Relaxed surfaces of BaHfSi3O9 (P321)

Miller indices refer to the conventional cell with roughly a = 11.6 Å, c = 4.8 Å. A slab's termination, or an adsorbate's site, needn't be the most stable one. Unless it was free, the lattice is the bulk crystal's, which may come from another functional.

A (10-10) slab (6 Ba, 6 Hf, 54 O and 18 Si atoms), relaxed in r2SCAN with the first 52 atoms held:
84
Lattice="4.8007 0 0 0 11.7341 0 0 0 36.842" pbc="T T F"
O 1.471 9.031 12.365
O 3.527 7.268 12.472
O 3.527 4.414 12.56
Ba 0 1.966 13.34
Hf 0 5.867 13.34
Si 2.4 8.063 13.34
O 2.4 11.32 13.34
O 1.274 4.414 14.12
O 1.274 7.268 14.208
O 3.33 9.031 14.315
Si 2.941 10.585 14.71
O 3.527 5.918 14.988
O 4.211 11.497 15.074
Si 2.4 4.769 15.241
O 3.33 3.441 15.592
O 1.821 10.34 15.844
O 1.821 1.463 15.962
O 1.471 5.129 16.567
Hf 0.615 0 16.727
Si 2.941 2.321 16.741
Ba 0 7.818 16.718
O 4.211 1.551 17.349
O 4.211 10.421 17.759
O 2.4 3.141 18.062
Si 1.86 4.695 18.111
O 1.821 11.666 18.377
O 2.979 5.799 18.465
Si 2.941 10.562 18.731
O 2.4 9.008 18.78
O 0.59 4.554 19.083
O 0.59 7.418 19.493
Ba 0 1.95 20.124
Hf 4.185 5.867 20.115
Si 1.86 8.188 20.101
O 3.33 10.996 20.275
O 2.979 7.33 20.88
O 2.979 4.473 20.998
O 1.471 9.308 21.25
Si 2.4 10.636 21.6
O 0.59 5.63 21.768
O 1.274 0.051 21.854
Si 1.86 4.718 22.132
O 1.471 3.164 22.527
O 3.527 1.401 22.634
O 3.527 10.281 22.722
Hf 0 0 23.502
Si 2.4 2.196 23.502
O 2.4 5.453 23.502
Ba 0 7.833 23.502
O 1.274 10.281 24.282
O 1.274 1.401 24.37
O 3.33 3.164 24.477
O 3.362 11.123 8.425
O 2.864 8.427 9.101
O 1.204 1.664 9.23
Si 2.552 9.985 9.231
O 0.948 10.183 9.249
Hf 4.699 0.189 9.701
Ba 0.335 7.631 9.916
O 2.646 4.053 9.958
Si 2.223 2.443 10.185
O 3.514 1.579 10.566
O 3.018 10.476 10.821
Si 2.263 4.424 11.552
O 1.223 5.658 11.643
O 0.651 11.564 11.565
O 1.558 2.9 11.671
Si 1.861 10.602 11.982
Si 2.94 4.735 24.86
O 3.242 8.767 25.171
O 3.578 11.525 25.199
O 4.149 5.697 25.277
Si 2.538 10.291 25.29
O 1.783 4.609 26.021
O 1.287 7.446 26.276
Si 2.577 8.31 26.657
Ba 4.466 1.764 26.926
O 2.155 9.92 26.884
Hf 0.102 6.056 27.141
Si 2.248 4.118 27.611
O 3.853 4.316 27.593
O 3.596 7.531 27.612
O 1.937 2.56 27.741
O 1.439 5.256 28.417

A (11-21) slab (9 Ba, 9 Hf, 81 O and 27 Si atoms), relaxed in r2SCAN with the first 48 atoms held:
126
Lattice="12.6782 0 0 -3.6123 12.1527 0 0 0 28.6167" pbc="T T F"
O -1.352 7.792 12.297
O -0.603 11.802 12.388
O 8.402 2.691 12.461
O 1.265 7.092 12.614
O 2.821 5.085 12.915
O 6.316 7.014 12.851
O 8.886 11.911 13.129
Si -0.027 7.943 13.191
Si 9.44 10.362 13.176
O 9.819 0.354 13.301
O 10.88 4.294 13.286
O 0.624 9.408 13.358
Ba 1.83 2.454 13.479
Ba 9.064 6.5 13.489
Ba 3.648 10.54 13.489
Si 5.561 4.274 13.562
Si 2.512 6.548 13.562
O 4.875 2.768 13.683
O 3.674 7.681 13.706
O 8.256 9.437 13.859
Si 11.264 0.397 14.012
Si 8.031 2.786 14.027
O 7.142 4.177 14.053
O 5.075 0.098 14.199
O -2.02 10.1 14.198
Hf -0.21 11.049 14.248
O 11.876 1.824 14.418
O 7.068 1.577 14.593
O -0.502 7.224 14.593
Si 5.425 1.585 14.694
O 4.924 5.296 14.658
Hf 5.454 7.31 14.724
O 5.889 9.346 14.823
O 9.225 2.763 15.099
O 1.969 6.406 15.122
Hf 11.117 3.572 15.2
O 0.186 4.633 15.208
Si 7.379 9.891 15.191
O 2.424 0.35 15.331
O 7.397 11.546 15.298
Si 0.383 6.2 15.53
O 7.281 7.004 15.678
O 0.466 10.229 16.013
O 4.827 2.086 16.104
O 10.22 5.128 16.177
O 3.082 9.529 16.329
O 4.639 7.522 16.63
O 8.133 9.451 16.566
O 7.341 7.174 7.853
O 9.697 5.293 8.403
Ba 7.364 4.89 8.669
O -0.457 4.631 9.038
Si 7.62 8.15 9.046
O 6.664 9.482 9.072
Si 10.909 5.534 9.366
O 9.145 8.67 9.353
O 1.035 2.516 9.536
O 4.313 3.513 9.465
O -1.229 7.074 9.585
O 4.109 10.168 9.718
O 7.673 1.065 9.88
O 3.299 0.705 9.951
Si 0.744 4.022 9.956
O 1.941 5.142 10.033
Ba 2.391 8.503 9.963
Ba -0.064 0.441 10.075
Si 5.647 10.163 10.145
O -0.507 10.157 10.22
Si 3.982 2.184 10.342
O 7.158 7.25 10.43
Hf -1.897 8.705 10.457
O 6.346 11.583 10.568
Si 6.447 0.52 10.793
O 4.468 6.838 10.772
O 1.725 11.366 10.773
O 10.406 5.019 10.902
Si 0.06 11.546 10.887
O 5.403 1.725 10.975
Hf 3.695 4.844 10.985
O 10.787 2.324 11.234
Hf 9.116 1.104 11.43
Si 5.85 7.516 11.386
O 3.102 2.878 11.501
O 0.118 3.941 11.536
O 5.632 9.146 11.493
Si 11.171 3.849 11.746
O 9.672 9.957 11.665
O 5.458 4.624 12.019
O 7.325 0.238 12.12
Si 2.019 0.72 16.833
O 1.286 2.175 16.812
Ba -1.806 9.064 16.986
Si 1.717 10.18 17.008
Ba 3.889 5.145 17.085
O 0.16 6.61 17.072
Ba 9.025 1.244 17.21
O 11.427 2.802 17.185
Si 7.31 6.681 17.279
Si 4.115 8.814 17.434
O -2.65 11.717 17.355
O 2.265 11.699 17.41
O 6.573 5.21 17.515
Si 9.721 5.211 17.716
O 8.883 6.606 17.723
Hf 5.115 1.243 17.836
O 5.196 9.962 17.849
Si 0.155 2.583 17.939
O 3.199 0.842 17.956
O 7.268 11.86 18.013
O 6.571 2.543 18.206
O 8.75 3.965 18.171
O 6.786 7.796 18.323
O 1.103 9.372 18.267
Hf 7.138 9.727 18.298
Si 8.82 11.923 18.491
O 0.781 3.926 18.644
Si 7.13 4.066 18.677
O 3.301 8.163 18.671
O 10.859 5.493 18.845
Hf 0.092 5.763 18.833
O 0.055 1.31 18.994
O 8.839 10.475 19.257
Si 1.934 8.613 19.561
O 1.104 7.152 19.695
O 6.707 4.443 20.095
O 2.126 9.504 20.783
